Relaxed structures: amorphous SiO2/HfO2 with an oxide layer of 50% Ho and 50% Mo

Each slab has the added oxide between SiO2 below and HfO2 above. Learned potentials melted, quenched and relaxed it. DFT then relaxed only its middle, for up to 12 steps.

A slab (Hf24Ho4Mo4O114Si24), relaxed in r2SCAN:
170
Lattice="10.5 0 0 0 10.5 0 0 0 30" pbc="T T F"
O 1.498 8.148 5.17
O 4.139 8.991 5.299
O 9.318 9.075 5.271
O 6.758 9.815 5.539
O 3.448 6.298 5.589
Si 2.994 7.885 5.772
Si 0.307 8.926 5.96
O 0.81 10.486 6.064
Si 5.265 9.789 6.225
Si 8.231 9.89 6.197
O 5.073 0.924 6.4
O 8.931 0.849 6.589
O 4.364 3.748 6.63
O 0.397 2.699 6.842
Si 3.603 5.219 6.85
Si 0.012 1.104 6.952
Si 4.455 2.186 7.237
O 2.082 4.79 7.281
O 2.952 1.601 7.435
O 2.825 8.132 7.38
O 10.45 8.149 7.379
O 5.263 8.869 7.603
O 8.076 9.159 7.63
Si 1.056 3.74 7.95
O 4.382 6.175 7.958
O 8.307 6.559 8.05
Si 4.171 7.804 8.239
Si 9.045 8.014 8.208
O 0.596 0.721 8.45
O 5.297 2.321 8.636
Si 2.056 1.378 8.768
O 6.665 4.502 8.751
O 10.365 4.466 8.757
O 1.8 2.929 9.168
Si 7.615 5.713 9.296
Si 5.792 3.467 9.649
O 4.104 8.142 9.802
O 9.241 8.293 9.797
O 2.724 0.543 9.948
O 4.458 4.172 10.28
Si 10.33 4.95 10.284
O 6.636 6.575 10.294
O 8.76 5.326 10.409
O 0.93 6.13 10.417
O 6.678 2.861 10.814
O 7.696 10.214 10.964
Si 8.709 9.015 11.148
O 0.163 3.78 11.369
Si 4.037 8.345 11.404
Si 3.02 0.706 11.527
Si 3.77 3.849 11.711
O 3.511 2.22 11.814
O 3.991 9.935 11.835
Si 1.711 6.28 11.86
Si 6.704 6.911 11.881
O 2.718 7.558 11.895
O 2.565 4.88 11.978
O 10.028 9.581 11.954
Ho 7.543 1.53 12.103
O 5.355 7.749 12.149
O 8.093 7.784 12.142
O 1.698 0.513 12.438
O 9.833 1.721 12.571
Si 0.173 0.283 12.792
Si 10.362 3.32 12.89
O 4.791 4.168 12.894
O 0.536 6.425 12.918
O 6.912 5.686 12.991
O 9.226 4.184 13.551
Si 6.142 4.33 13.706
O 7.583 10.465 13.738
O 6.958 2.91 13.806
O 1.079 3.21 14.009
Ho 9.251 6.313 13.987
O 10.415 10.495 14.378
O 4.299 6.999 14.98
O 1.814 8.364 14.968
Mo 8.71 10.047 14.99
O 8.627 8.301 15.174
O 5.85 4.563 15.267
O 0.416 5.636 15.434
Mo 1.077 4.082 15.723
Mo 3.326 8.241 15.724
O 4.084 9.908 15.85
O 8.399 5.239 15.914
Ho 7.448 3.053 16.093
O 8.329 0.671 16.256
O 2.678 4.494 16.296
O 10.421 3.305 16.837
Ho 4.751 5.512 16.887
O 6.516 6.944 17.019
O 5.877 1.977 17.071
Hf 4.279 0.833 17.314
O 2.832 2.049 17.314
Mo 7.998 6.081 17.429
O 3.201 7.485 17.379
O 9.302 7.279 17.548
O 6.635 4.476 17.741
O 8.114 2.307 18.7
O 4.072 9.888 18.808
O 4.271 4.436 18.878
O 8.792 4.969 18.86
O 8.571 9.762 18.954
O 0.944 1.759 19.094
Hf 6.238 2.909 19.107
O 1.133 4.287 19.121
O 1.087 7.033 19.129
O 1.089 9.48 19.137
O 4.507 1.855 19.21
Hf 2.663 2.873 19.243
Hf 9.901 3.041 19.261
O 4.876 7.267 19.425
Hf 2.771 8.169 19.37
Hf 9.874 8.253 19.36
O 7.627 7.255 19.452
Si 6.239 7.716 20.186
Hf 8.163 0.287 20.531
Hf 4.471 0.314 20.606
Hf 0.983 0.352 20.605
O 6.387 1.254 20.564
Hf 4.487 5.444 20.646
Hf 1.061 5.614 20.598
Hf 8.144 5.585 20.72
O 2.743 1.404 20.81
O 9.714 1.506 20.764
O 6.379 4.109 20.791
O 2.854 6.643 20.795
O 9.793 6.744 20.853
O 6.254 9.182 20.896
O 9.768 4.142 21.05
O 2.889 4.098 21.076
O 2.909 9.336 21.079
O 9.842 9.405 21.128
O 6.279 6.558 21.333
O 1.083 5.206 22.727
O 4.582 5.202 22.731
O 8.064 5.205 22.732
O 4.566 10.45 22.727
O 1.081 10.457 22.733
O 8.086 10.452 22.732
O 1.077 2.683 22.93
O 4.575 2.673 22.914
O 8.071 2.679 22.92
O 1.081 7.929 22.92
O 4.579 7.926 22.922
O 8.083 7.929 22.93
Hf 2.829 3.796 23.211
Hf 6.321 3.799 23.215
Hf 9.824 3.794 23.213
Hf 2.83 9.047 23.213
Hf 6.329 9.04 23.211
Hf 9.833 9.048 23.219
Hf 1.077 1.211 24.316
Hf 4.573 1.21 24.308
Hf 8.074 1.213 24.311
Hf 1.081 6.463 24.31
Hf 4.578 6.459 24.314
Hf 8.078 6.458 24.316
O 2.831 2.361 24.739
O 6.321 2.359 24.739
O 9.819 2.36 24.738
O 2.831 5.169 24.682
O 6.324 5.167 24.693
O 9.826 5.169 24.679
O 2.828 7.611 24.74
O 6.328 7.609 24.742
O 9.833 7.609 24.742
O 2.825 10.419 24.688
O 6.324 10.418 24.675
O 9.831 10.42 24.69

A slab (Hf24Ho4Mo4O114Si24), relaxed in r2SCAN:
170
Lattice="10.5 0 0 0 10.5 0 0 0 30" pbc="T T F"
O 9.98 6.447 5.141
O 8.835 9.25 5.162
O 1.002 4.284 5.487
O 8.344 1.584 5.569
Si 9.176 7.733 5.78
O 4.013 0.08 5.943
O 3.7 4.014 5.905
O 8.813 4.104 5.883
O 5.351 8.254 5.936
O 2.123 1.965 6.008
Si 10.143 5.045 5.982
O 7.734 7.048 5.972
Si 8.335 0.041 6.091
O 6.27 3.27 6.153
Si 2.203 3.553 6.313
Si 7.845 2.907 6.404
O 1.362 9.98 6.367
O 6.756 10.362 6.43
O 5.545 5.747 6.523
Si 2.582 0.539 6.595
Si 5.262 9.753 6.559
Si 5.084 4.227 6.721
Si 6.294 7.138 6.653
O 10.095 8.07 7.076
O 9.394 0.018 7.346
Si 0.196 9.522 7.432
O 10.331 5.324 7.584
O 1.98 3.914 7.901
O 7.871 2.614 8.019
O 4.989 9.603 8.146
O 2.798 0.661 8.195
O 6.611 7.559 8.2
O 4.756 4.007 8.291
Si 0.583 4.335 8.631
O 10.26 2.956 8.803
O 0.914 9.46 8.881
Si 6.04 8.748 9.113
Si 8.793 2.509 9.394
Si 2.221 10.297 9.446
O 7.285 9.466 9.785
Si 4.604 4.186 9.879
O 0.843 5.207 9.988
O 8.875 1.153 10.185
O 2.932 9.049 10.167
O 8.353 3.807 10.341
O 8.183 6.512 10.336
O 5.228 8.004 10.299
O 4.197 2.689 10.394
O 5.965 4.838 10.434
O 3.413 5.157 10.499
O 2.095 0.884 10.621
Ho 8.865 8.473 10.6
Si 7.535 5.117 10.755
Si 1.944 4.831 11.108
Si 2.933 2.115 11.242
Si 4.167 8.816 11.171
O 1.823 3.257 11.39
O 4.799 10.261 11.61
O 7.486 5.23 12.455
O 3.852 8.011 12.508
O 1.565 5.447 12.591
O 3.533 1.76 12.701
O 8.804 8.226 12.735
Si 4.745 0.722 12.922
O 6.213 1.422 13.03
O 8.54 0.161 13.505
O 5.313 3.877 13.693
O 8.386 2.8 13.796
Si 7.576 1.383 13.86
Si 0.991 4.749 13.935
Mo 6.476 5.063 13.94
Si 8.253 9.101 13.918
O 0.653 3.127 13.998
O 4.399 10.356 14.239
O 9.912 5.073 14.339
O 5.533 6.51 14.312
Hf 4.64 8.381 14.273
O 6.665 8.962 14.324
Si 9.651 3.448 14.643
O 2.696 7.7 14.794
O 1.94 5.209 15.232
O 7.171 1.217 15.481
O 7.38 4.71 15.483
O 8.79 8.992 15.502
O 2.164 2.471 15.983
O 0.024 7.232 16.003
Mo 1.75 7.02 16.09
O 9.427 3.004 16.189
O 0.147 0.456 16.394
O 4.776 8.598 16.37
Hf 7.173 2.95 16.518
Ho 6.761 9.687 16.508
O 5.302 3.293 16.572
Ho 3.378 4.077 16.956
O 1.819 8.758 17
Hf 10.109 9.146 16.999
Mo 1.127 1.782 17.194
O 5.234 0.422 17.463
O 4.86 5.899 17.556
O 2.111 6.057 17.703
Hf 3.676 9.587 17.682
O 2.323 0.704 17.892
O 8.559 10.03 18.002
O 1.277 3.412 18.198
O 7.195 2.322 18.471
O 3.923 3.017 18.848
O 6.476 8.091 18.777
O 10.38 1.564 18.925
O 0.003 8.051 18.871
O 3.695 7.95 18.968
Mo 5.356 6.552 19.065
Hf 5.305 1.53 19.166
O 6.836 5.544 19.434
Hf 1.037 6.262 19.407
Hf 8.513 1.091 19.462
O 4.115 10.427 19.654
O 9.948 5.065 19.766
O 6.692 0.239 20.07
Hf 0.429 3.194 20.125
O 4.389 5.593 20.273
O 1.871 4.787 20.39
Hf 7.181 8.858 20.576
O 1.699 10.027 20.606
Hf 3.586 3.722 20.67
Hf 0.1 8.999 20.671
Hf 3.384 8.958 20.693
O 8.972 10.108 20.789
O 8.955 2.683 20.876
Ho 8.144 4.961 20.933
O 1.686 7.479 21
O 1.975 2.395 21.106
O 5.193 2.452 21.073
O 8.711 7.447 21.113
O 5.388 7.944 21.111
O 0.097 3.637 22.738
O 3.596 3.635 22.742
O 7.1 3.64 22.744
O 3.611 8.889 22.749
O 0.102 8.886 22.751
O 7.106 8.891 22.754
O 0.102 1.112 22.933
O 3.602 1.113 22.939
O 7.102 1.116 22.945
O 0.102 6.365 22.937
O 3.602 6.366 22.936
O 7.102 6.366 22.944
Hf 1.851 2.231 23.223
Hf 5.351 2.231 23.23
Hf 8.853 2.231 23.227
Hf 1.853 7.481 23.232
Hf 5.354 7.483 23.236
Hf 8.854 7.485 23.237
Hf 0.1 4.895 24.321
Hf 3.598 4.896 24.323
Hf 7.1 4.896 24.328
Hf 0.104 10.149 24.329
Hf 3.603 10.147 24.331
Hf 7.104 10.149 24.335
O 1.849 3.606 24.692
O 5.349 3.606 24.697
O 8.851 3.607 24.695
O 1.855 8.857 24.7
O 5.354 8.859 24.705
O 8.854 8.858 24.709
O 1.85 0.799 24.754
O 5.35 0.798 24.759
O 8.857 0.8 24.756
O 1.851 6.045 24.752
O 5.348 6.045 24.759
O 8.853 6.046 24.756

A slab (Hf24Ho4Mo4O114Si24), relaxed in r2SCAN:
170
Lattice="10.5 0 0 0 10.5 0 0 0 30" pbc="T T F"
O 6.786 10.088 5.226
O 9.535 0.22 5.432
O 4.285 0.281 5.42
O 1.712 0.873 5.355
O 4.627 8.132 5.486
O 4.343 5.45 5.733
O 7.779 2.079 5.786
O 3.583 2.873 5.778
O 2.183 6.984 5.801
Si 5.308 9.598 5.837
Si 8.001 0.454 5.964
Si 3.167 1.306 5.987
O 9.868 6.897 6.111
Si 0.483 0.132 6.166
Si 3.774 6.914 6.197
O 8.024 4.979 6.377
O 0.832 9.074 6.44
Si 4.42 4.039 6.561
Si 0.841 7.464 6.589
Si 7.532 3.424 6.71
O 5.934 3.531 6.768
Si 8.569 6.41 7
O 7.524 7.674 7.242
O 5.565 9.463 7.434
O 7.997 10.326 7.494
O 0.487 0.898 7.613
O 3.092 1.121 7.592
O 3.866 6.94 7.842
Si 7.041 9.083 7.996
O 8.294 2.97 8.061
O 3.903 4.361 8.075
O 1.005 6.893 8.113
O 9.058 6.115 8.51
Si 1.804 0.98 8.558
Si 3.947 5.738 8.948
O 9.7 8.717 8.984
Si 10.172 7.242 9.056
O 1.766 2.285 9.549
O 5.47 5.821 9.584
O 6.811 8.909 9.569
O 2.067 10.202 9.551
Si 8.47 2.797 9.678
O 9.278 1.434 10.112
O 2.935 5.78 10.188
O 9.332 4.034 10.28
O 10.231 6.599 10.568
O 7.117 2.757 10.71
O 4.404 9.523 10.7
Si 5.906 8.975 10.864
Si 2.903 10.073 10.935
Si 9.173 5.465 11.009
Si 2.085 2.294 11.136
Si 5.967 6.022 11.106
O 7.567 5.724 11.238
O 3.091 1.084 11.517
Si 9.849 1.171 11.614
O 5.776 7.55 11.585
O 2.752 3.629 11.707
Si 3.191 5.177 11.674
O 0.68 2.05 11.911
O 6.821 9.896 11.879
O 4.808 5.237 12.013
O 2.075 9.205 12.028
O 10.085 10.128 12.038
Si 7.225 2.583 12.338
O 9.889 5.255 12.506
O 8.766 1.987 12.588
O 2.183 5.975 12.644
Si 0.692 9.242 12.911
O 6.194 1.539 13.095
Si 0.667 6.104 13.236
O 0.278 7.679 13.221
O 7.215 3.819 13.376
Mo 6.774 10.291 13.681
O 7.083 8.351 13.927
Ho 9.416 3.759 14.153
O 0.823 9.965 14.331
O 8.211 0.192 14.444
O 0.639 5.171 14.565
O 5.359 10.145 14.869
O 0.214 2.311 14.97
O 5.768 6.063 15.161
O 8.55 6.194 15.232
Ho 5.851 3.779 15.303
Mo 7.141 7.174 15.301
O 3.826 4.167 15.497
Ho 1.796 3.7 15.84
Hf 0.587 0.504 16.017
O 8.21 3.539 16.033
O 3.861 7.924 16.076
O 2.85 10.499 16.069
Mo 4.291 9.597 16.295
O 6.344 1.803 16.6
O 6.923 8.145 16.769
O 9.202 1.18 16.958
Ho 3.996 5.897 17.033
O 1.586 1.877 17.116
Mo 7.892 2.291 17.252
O 1.943 5.221 17.271
O 5.858 4.581 17.385
O 0.534 9.622 17.473
O 4.998 9.792 17.896
O 5.353 6.873 18.743
O 7.896 3.34 18.789
O 2.779 7.104 18.811
O 7.692 10.314 18.831
O 0.216 3.551 18.949
O 0.22 6.907 18.939
O 7.911 6.902 18.939
O 2.844 3.473 19.03
Hf 6.676 8.619 18.997
Hf 1.297 8.681 19.045
Hf 1.518 1.883 19.099
Hf 6.654 5.276 19.087
O 2.469 10.487 19.078
Hf 1.363 5.234 19.234
O 10.302 1.403 20.084
O 5.028 1.605 20.163
O 10.28 8.93 20.344
Hf 8.871 0.018 20.431
O 5.152 4.995 20.376
Hf 3.98 7.01 20.404
Hf 9.309 6.971 20.422
O 5.14 8.835 20.369
Hf 4.082 3.278 20.537
Hf 9.252 3.404 20.452
Hf 3.917 10.475 20.463
O 10.342 5.204 20.748
O 7.855 5.064 20.816
O 2.626 5.354 20.885
O 2.609 8.624 20.902
O 7.785 8.632 20.864
O 2.571 1.743 20.965
O 7.956 1.769 20.997
O 9.014 3.447 22.558
O 3.763 3.451 22.561
O 9.013 6.946 22.558
O 3.764 6.95 22.56
O 3.763 10.448 22.561
O 9.012 10.446 22.559
O 1.235 3.447 22.757
O 6.486 3.446 22.755
O 1.235 6.949 22.755
O 6.484 6.947 22.754
O 1.235 10.449 22.756
O 6.484 10.447 22.754
Hf 2.347 1.698 23.044
Hf 7.597 1.697 23.04
Hf 2.348 5.2 23.044
Hf 7.598 5.197 23.041
Hf 2.349 8.699 23.043
Hf 7.597 8.698 23.041
Hf 5.012 3.447 24.146
Hf 10.26 3.446 24.144
Hf 5.011 6.946 24.144
Hf 10.26 6.946 24.144
Hf 5.012 10.446 24.145
Hf 10.262 10.446 24.145
O 3.714 1.7 24.519
O 8.963 1.7 24.516
O 3.714 5.204 24.52
O 8.964 5.199 24.517
O 3.715 8.7 24.519
O 8.964 8.698 24.516
O 0.906 1.696 24.568
O 6.156 1.697 24.567
O 0.905 5.197 24.566
O 6.156 5.196 24.566
O 0.906 8.697 24.568
O 6.157 8.696 24.564

A slab (Hf24Ho4Mo4O114Si24), relaxed in r2SCAN:
170
Lattice="10.5 0 0 0 10.5 0 0 0 30" pbc="T T F"
O 10.209 9.089 5.311
O 7.659 10.104 5.302
O 9.969 1.146 5.399
O 5.818 1.536 5.416
O 5.078 9.391 5.376
O 4.571 6.675 5.492
O 2.568 8.235 5.512
O 1.618 2.688 5.662
Si 9.177 10.267 5.832
Si 6.171 0 5.877
O 4.926 4.071 5.863
O 2.42 5.132 5.903
Si 4.148 8.184 5.966
Si 1.2 8.951 6.026
O 1.77 10.483 6.037
O 7.561 3.459 6.051
Si 0.911 1.338 6.168
Si 6.017 2.934 6.255
Si 4.015 5.354 6.28
Si 1.333 4.062 6.496
O 10.188 4.301 6.503
Si 8.727 3.839 7.14
O 0.701 8.116 7.33
O 6.209 0.022 7.507
O 9.097 10.41 7.472
O 4.386 8.223 7.588
O 0.667 1.459 7.767
O 5.759 2.565 7.826
O 4.184 5.686 7.889
O 1.819 3.884 8.018
O 8.077 5.046 8.001
O 8.884 2.545 8.113
Si 9.695 1.157 8.358
Si 5.887 1.155 8.617
Si 4.749 7.035 8.649
O 6.361 6.863 8.859
Si 0.97 7.788 8.864
O 1.565 6.271 9.047
Si 7.312 5.669 9.326
Si 1.85 4.71 9.401
O 2.092 8.797 9.426
O 4.56 0.852 9.489
O 7.141 0.95 9.654
O 10.185 8.162 9.742
O 9.915 0.865 9.922
O 8.5 6.337 10.138
O 4.153 7.416 10.07
O 3.182 4.182 10.237
O 0.624 4.317 10.392
O 6.357 4.925 10.443
O 7.853 8.957 10.623
Si 8.97 7.762 10.691
Si 2.964 8.334 10.707
Si 7.353 10.471 10.958
Si 4.46 0.456 11.06
O 3.502 9.721 11.368
Si 9.905 1.056 11.541
Si 3.549 3.401 11.624
O 5.895 0.025 11.668
O 3.774 1.758 11.776
Si 0.557 3.86 11.928
O 2.259 7.536 11.878
O 8.407 0.616 11.989
O 10.057 2.616 12.018
Si 5.868 5.323 12.004
O 9.385 7.337 12.202
O 0.567 0.285 12.299
O 4.879 4.002 12.289
O 2.074 3.329 12.411
O 5.005 6.549 12.556
O 7.346 5.435 12.764
O 0.136 4.97 12.991
Si 8.389 6.593 13.255
O 7.454 7.95 13.542
Ho 1.828 1.244 13.643
Ho 3.321 7.438 13.663
O 2.565 5.369 14.143
O 4.876 9.056 14.165
O 2.532 9.825 14.444
Mo 0.893 5.681 14.617
O 9.086 6.159 14.636
O 1.133 7.394 14.777
Mo 6.401 8.605 14.849
O 0.884 2.045 15.331
O 7.267 9.939 15.594
O 6.187 7.256 15.933
O 0.726 4.782 16.104
Mo 2.461 9.661 16.247
Ho 7.917 5.857 16.521
O 0.723 9.669 16.451
O 3.328 8.182 16.687
O 3.346 0.599 16.793
Ho 9.11 9.713 16.85
O 6.057 4.465 16.945
Hf 0.3 2.772 17.052
O 3.272 4.396 17.141
O 9.069 4.126 17.197
O 8.929 7.618 17.279
O 9.503 1.302 17.432
Mo 4.689 4.414 18.044
O 1.793 2.176 18.437
O 4.694 2.578 18.64
O 4.801 6.236 18.615
O 2.107 6.616 18.705
O 4.816 9.661 18.713
O 7.48 6.076 18.814
O 2.276 9.633 18.754
O 7.607 9.825 18.798
Hf 3.608 0.807 18.928
O 9.984 9.568 18.947
O 7.481 2.533 19.019
Hf 3.582 7.928 18.997
Hf 8.601 4.292 19.151
Hf 8.98 7.693 19.325
Hf 8.895 0.951 19.398
O 10.043 2.982 19.467
O 9.938 5.794 19.533
O 5.107 4.403 20.157
Hf 6.204 9.659 20.27
Hf 1.229 2.521 20.39
Hf 6.086 2.594 20.421
Hf 1.216 6.229 20.361
Hf 6.142 6.175 20.376
Hf 0.992 9.61 20.366
O 5.045 0.874 20.491
O 5.081 7.892 20.494
O 2.468 0.892 20.748
O 10.427 0.851 20.702
O 10.452 7.896 20.707
O 2.022 4.358 20.808
O 7.588 7.88 20.804
O 2.468 7.967 20.846
O 7.545 0.855 20.932
O 7.534 4.412 20.915
O 1.167 2.637 22.517
O 6.417 2.639 22.521
O 1.172 6.14 22.519
O 6.42 6.137 22.52
O 1.169 9.641 22.52
O 6.42 9.64 22.521
O 3.695 2.639 22.719
O 8.946 2.638 22.716
O 3.699 6.137 22.718
O 8.948 6.138 22.714
O 3.698 9.639 22.717
O 8.947 9.638 22.724
Hf 2.584 0.887 23.002
Hf 7.835 0.888 23.006
Hf 2.585 4.388 23.004
Hf 7.834 4.388 23.003
Hf 2.587 7.888 23.003
Hf 7.836 7.888 23.005
Hf 5.17 2.638 24.108
Hf 10.421 2.637 24.104
Hf 5.172 6.136 24.107
Hf 10.421 6.137 24.105
Hf 5.172 9.638 24.106
Hf 10.424 9.637 24.108
O 1.22 0.889 24.477
O 4.027 0.888 24.53
O 6.468 0.889 24.479
O 9.278 0.89 24.532
O 1.217 4.387 24.474
O 4.025 4.388 24.532
O 6.467 4.387 24.477
O 9.276 4.388 24.527
O 1.219 7.889 24.476
O 4.028 7.889 24.529
O 6.469 7.886 24.477
O 9.278 7.885 24.531

A slab (Hf24Ho4Mo4O114Si24), relaxed in r2SCAN:
170
Lattice="10.5 0 0 0 10.5 0 0 0 31" pbc="T T F"
O 7.376 3.233 5.456
O 6.539 0.26 5.865
Si 7.037 1.801 6.242
O 9.09 5.178 6.357
O 6.461 5.6 6.411
Si 7.638 4.477 6.497
O 8.537 1.467 6.769
O 10.352 9.984 6.826
O 4.227 7.091 6.87
O 6.605 8.215 6.929
O 0.634 2.072 7.05
O 5.668 2.308 6.981
O 10.481 7.232 7.085
Si 6.073 9.755 7.081
Si 5.798 6.813 7.24
O 4.453 9.65 7.218
Si 9.944 0.983 7.356
O 3.15 3.108 7.447
O 2.06 8.692 7.352
O 0.946 4.693 7.458
Si 10.15 5.696 7.482
Si 0.469 8.68 7.602
Si 3.575 8.362 7.688
Si 1.544 3.213 7.788
O 7.687 3.846 7.995
Si 4.573 2.698 8.107
O 6.627 10.364 8.497
O 5.784 6.479 8.847
O 9.738 0.863 8.957
O 5.279 3.87 9.022
O 9.519 5.755 8.975
O 4.537 1.378 9.063
O 0.088 8.867 9.184
O 3.736 7.984 9.277
O 1.504 2.949 9.375
Si 6.876 3.673 9.38
Si 5.978 0.838 9.629
O 6.959 2.12 9.901
Si 4.782 6.971 10.007
Si 10.426 10.293 9.959
O 1.429 0.385 10.229
O 7.546 4.67 10.442
Si 8.945 5.504 10.478
Si 1.76 1.935 10.629
O 4.005 5.677 10.566
O 5.697 0.007 10.957
O 10.119 4.62 11.145
O 3.248 2.128 11.241
O 9.477 10.145 11.25
O 5.574 7.601 11.269
O 8.647 6.727 11.533
O 0.765 2.152 11.903
O 2.117 4.832 12.013
Si 3.633 5.327 12.088
Si 0.581 4.983 12.378
Si 5.75 0.051 12.566
Si 3.858 2.511 12.701
O 4.49 4.038 12.655
Si 8.9 10.14 12.768
O 0.327 6.521 12.864
Si 5.172 7.655 12.865
O 7.329 10.489 12.944
O 3.833 6.681 12.971
Si 9.279 7.045 13.032
O 5.032 1.434 13.077
O 4.965 9.255 13.157
O 9.182 8.635 13.33
O 9.672 0.857 13.554
O 0.219 3.976 13.589
O 2.633 2.558 13.748
Mo 0.761 1.883 13.787
O 6.211 7.014 13.882
O 8.781 6.111 14.3
O 1.561 0.46 14.429
Ho 6.88 5.623 15.292
O 0.447 2.546 15.495
Ho 10.236 4.759 15.535
O 1.126 6.533 15.729
O 3.558 8.395 15.954
O 8.29 4.085 16.173
O 8.649 8.794 16.463
O 1.071 9.336 16.519
Ho 1.736 1.067 16.584
Mo 2.017 7.801 16.588
O 5.666 4.075 16.666
O 3.382 5.743 16.745
O 2.936 2.932 17.033
O 6.108 9.067 17.031
O 7.06 6.615 17.262
Si 7.436 8.216 17.294
Mo 4.009 4.28 17.403
O 3.365 0.206 17.896
Hf 7.526 3.353 17.856
O 10.47 4.835 17.868
Hf 4.407 8.938 17.936
O 0.092 1.053 17.961
Ho 9.89 9.475 17.991
O 6.715 1.63 18.125
O 0.204 7.405 18.061
O 2.666 7.839 18.283
O 7.96 8.245 18.92
Mo 0.014 6.029 19.143
O 4.098 4.434 19.161
O 6.581 4.461 19.248
O 8.92 2.894 19.308
O 5.161 7.521 19.334
Hf 6.868 6.509 19.604
O 8.631 0.107 19.74
O 8.783 5.675 19.744
O 5.042 10.051 19.661
O 1.395 10.171 19.715
Hf 3.197 0.825 19.821
O 1.58 5.537 19.817
Hf 6.596 1.055 20.022
Hf 10.368 1.313 19.99
O 1.845 2.326 20.04
O 4.736 2.061 20.301
O 10.269 7.911 20.609
Hf 5.202 3.907 20.981
Hf 8.582 3.934 21.084
Hf 8.563 9.044 21.112
O 6.98 2.605 21.233
Hf 1.498 3.975 21.205
O 3.216 7.825 21.243
Hf 5.007 8.674 21.193
Hf 1.519 8.844 21.207
O 6.92 7.743 21.251
O 10.243 2.69 21.433
O 10.327 5.137 21.626
O 6.761 5.187 21.565
O 6.798 10.242 21.607
O 3.272 10.353 21.598
O 3.374 4.628 21.656
O 10.278 10.316 21.658
O 1.564 3.883 23.262
O 5.058 3.884 23.261
O 8.561 3.888 23.256
O 1.558 9.134 23.259
O 5.067 9.135 23.257
O 8.557 9.136 23.259
O 8.561 1.164 23.444
O 1.56 1.159 23.459
O 5.063 1.159 23.453
O 1.563 6.409 23.454
O 5.061 6.411 23.451
O 8.56 6.412 23.452
Hf 3.31 0.046 23.742
Hf 6.813 0.044 23.741
Hf 10.308 0.046 23.743
Hf 3.312 5.294 23.747
Hf 6.81 5.296 23.742
Hf 10.31 5.297 23.742
Hf 1.561 2.632 24.846
Hf 5.063 2.628 24.844
Hf 8.561 2.63 24.838
Hf 1.561 7.88 24.842
Hf 5.062 7.88 24.842
Hf 8.56 7.881 24.843
O 3.31 3.922 25.221
O 6.809 3.921 25.212
O 10.309 3.924 25.213
O 3.311 9.173 25.211
O 6.81 9.172 25.218
O 10.306 9.173 25.215
O 3.312 1.481 25.27
O 6.815 1.479 25.267
O 10.306 1.482 25.269
O 3.312 6.732 25.27
O 6.809 6.73 25.269
O 10.31 6.732 25.268
